Relaxed surfaces of Sc8N5 (R-3m)

Miller indices refer to the conventional cell with roughly a = 3.2 Å, c = 63.6 Å. A slab's termination, or an adsorbate's site, needn't be the most stable one. Unless it was free, the lattice is the bulk crystal's, which may come from another functional.

A (0001) slab (5 N and 8 Sc atoms), relaxed in r2SCAN:
13
Lattice="3.2125 0 0 -1.6063 2.7821 0 0 0 33.1698" pbc="T T F"
Sc 0 0 7.419
N 0 1.855 8.688
Sc 1.606 0.927 9.863
Sc 0 1.855 12.816
N 1.606 0.927 13.931
Sc 0 0 15.336
N 0 1.855 16.585
Sc 1.606 0.927 17.834
N 0 0 19.239
Sc 0 1.855 20.354
Sc 0 0 23.306
N 0 1.855 24.482
Sc 1.606 0.927 25.751

A (1 0 -1 16) slab (25 N and 40 Sc atoms), relaxed in r2SCAN:
65
Lattice="3.2125 0 0 0 25.8501 0 0 0 24.2465" pbc="T T F"
Sc 0 10.1 7.527
N 1.606 11.539 7.54
Sc 0 16.633 7.528
Sc 0 23.137 7.513
N 1.606 5.063 7.629
Sc 0 6.436 7.641
Sc 0 13.072 7.634
N 1.606 18.071 7.574
Sc 0 0.37 7.732
N 1.606 1.861 7.68
Sc 0 3.402 7.738
Sc 0 19.605 7.673
N 1.606 24.5 7.651
N 0 6.7 9.783
Sc 1.606 11.628 9.771
N 0 13.18 9.801
Sc 1.606 14.694 9.841
Sc 1.606 18.137 9.806
N 0 19.685 9.845
Sc 1.606 24.622 9.84
N 0 0.257 9.908
Sc 1.606 1.906 9.924
N 0 3.478 9.884
Sc 1.606 5.026 9.907
Sc 1.606 8.145 9.869
Sc 1.606 21.201 9.891
N 1.606 8.325 12.045
Sc 0 13.251 12.014
Sc 0 0.395 12.106
Sc 0 3.525 12.13
N 1.606 5.09 12.123
Sc 0 6.654 12.116
Sc 0 9.784 12.141
N 1.606 14.77 12.095
Sc 0 19.742 12.061
N 1.606 1.854 12.202
Sc 0 16.287 12.185
N 1.606 21.259 12.151
Sc 0 22.778 12.232
Sc 1.606 5.153 14.339
Sc 1.606 8.273 14.322
N 0 9.922 14.339
Sc 1.606 2.034 14.377
N 0 6.701 14.362
Sc 1.606 11.407 14.407
Sc 1.606 14.828 14.356
N 0 16.345 14.401
Sc 1.606 17.892 14.441
Sc 1.606 21.335 14.405
N 0 22.849 14.445
N 0 3.479 14.463
Sc 1.606 24.401 14.475
Sc 0 6.777 16.508
Sc 0 9.809 16.515
Sc 0 3.743 16.605
N 1.606 5.116 16.617
N 1.606 8.318 16.566
N 1.606 11.53 16.595
Sc 0 16.424 16.574
Sc 0 22.957 16.613
Sc 0 0.079 16.719
Sc 0 12.892 16.733
N 1.606 17.958 16.672
Sc 0 19.396 16.719
N 1.606 24.491 16.706

A (1 0 -1 10) slab (20 N and 32 Sc atoms), relaxed in r2SCAN:
52
Lattice="3.2125 0 0 0 23.1098 0 0 0 24.6196" pbc="T T F"
Sc 0 8.631 7.539
Sc 1.606 20.108 7.556
N 1.606 9.929 7.925
N 0 21.503 7.858
Sc 1.606 22.958 8.273
Sc 0 11.559 8.351
N 1.606 13.019 8.602
Sc 1.606 3.242 8.752
Sc 0 14.522 8.93
N 0 4.595 9.143
N 1.606 16.134 9.158
Sc 0 17.509 9.335
Sc 1.606 6.131 9.418
Sc 0 21.062 10.044
Sc 1.606 9.553 10.094
N 1.606 22.585 10.412
N 0 11.004 10.473
Sc 0 0.946 10.744
Sc 1.606 12.624 10.791
N 0 14.168 11.058
Sc 0 4.308 11.306
Sc 1.606 15.696 11.352
N 1.606 5.8 11.65
N 0 17.364 11.592
Sc 0 7.267 12.02
Sc 1.606 18.746 11.96
Sc 1.606 22.205 12.599
Sc 0 10.727 12.66
N 0 0.563 12.97
N 1.606 12.108 13.028
Sc 1.606 2.055 13.314
Sc 0 13.776 13.267
N 1.606 15.305 13.561
Sc 0 16.849 13.828
Sc 1.606 5.417 13.875
N 1.606 18.468 14.147
N 0 6.887 14.208
Sc 0 19.919 14.526
Sc 1.606 8.411 14.576
Sc 0 0.232 15.202
Sc 1.606 11.964 15.285
N 1.606 1.768 15.476
N 0 13.339 15.461
Sc 1.606 14.95 15.689
Sc 0 3.121 15.868
N 0 16.454 16.018
Sc 0 6.515 16.346
Sc 1.606 17.914 16.269
N 0 19.543 16.694
N 1.606 7.969 16.761
Sc 0 9.364 17.063
Sc 1.606 20.842 17.081

A (10-17) slab (20 N and 32 Sc atoms), relaxed in r2SCAN:
52
Lattice="3.2125 0 0 -1.6063 22.1405 0 0 0 25.9914" pbc="T T F"
Sc 0 12.984 7.532
N 1.606 14.221 8.076
Sc 1.606 7.562 8.184
N 0 8.878 8.706
Sc 0 15.78 8.695
Sc 0 2.151 8.83
N 1.606 17.195 9.118
Sc 1.606 10.327 9.183
N 1.606 3.474 9.326
Sc 0 18.648 9.616
Sc 0 4.935 9.785
N 1.606 20.214 10.028
Sc 1.606 13.583 10.192
Sc 0 21.562 10.353
N 0 14.974 10.741
Sc 0 8.24 10.81
Sc 1.606 16.547 11.246
Sc 1.606 2.87 11.433
N 1.606 9.695 11.357
N 0 18.048 11.689
Sc 0 11.105 11.894
N 0 4.342 11.964
Sc 1.606 19.534 12.155
Sc 1.606 5.748 12.495
N 0 21.163 12.585
Sc 0 14.446 12.886
Sc 0 0.353 13.106
N 1.606 15.776 13.407
Sc 1.606 9.051 13.496
Sc 0 17.405 13.836
N 0 10.457 14.027
Sc 0 3.694 14.098
N 1.606 18.892 14.302
N 1.606 5.103 14.634
Sc 1.606 11.929 14.558
Sc 0 20.393 14.746
Sc 0 6.559 15.182
N 1.606 21.965 15.251
Sc 1.606 15.377 15.638
Sc 1.606 1.216 15.799
N 0 16.725 15.964
Sc 0 9.864 16.206
Sc 1.606 18.292 16.375
N 1.606 11.324 16.665
Sc 1.606 4.472 16.808
N 0 19.744 16.873
Sc 0 12.648 17.162
N 0 5.921 17.285
Sc 1.606 21.16 17.296
Sc 1.606 7.237 17.807
N 1.606 0.578 17.915
Sc 0 1.815 18.46
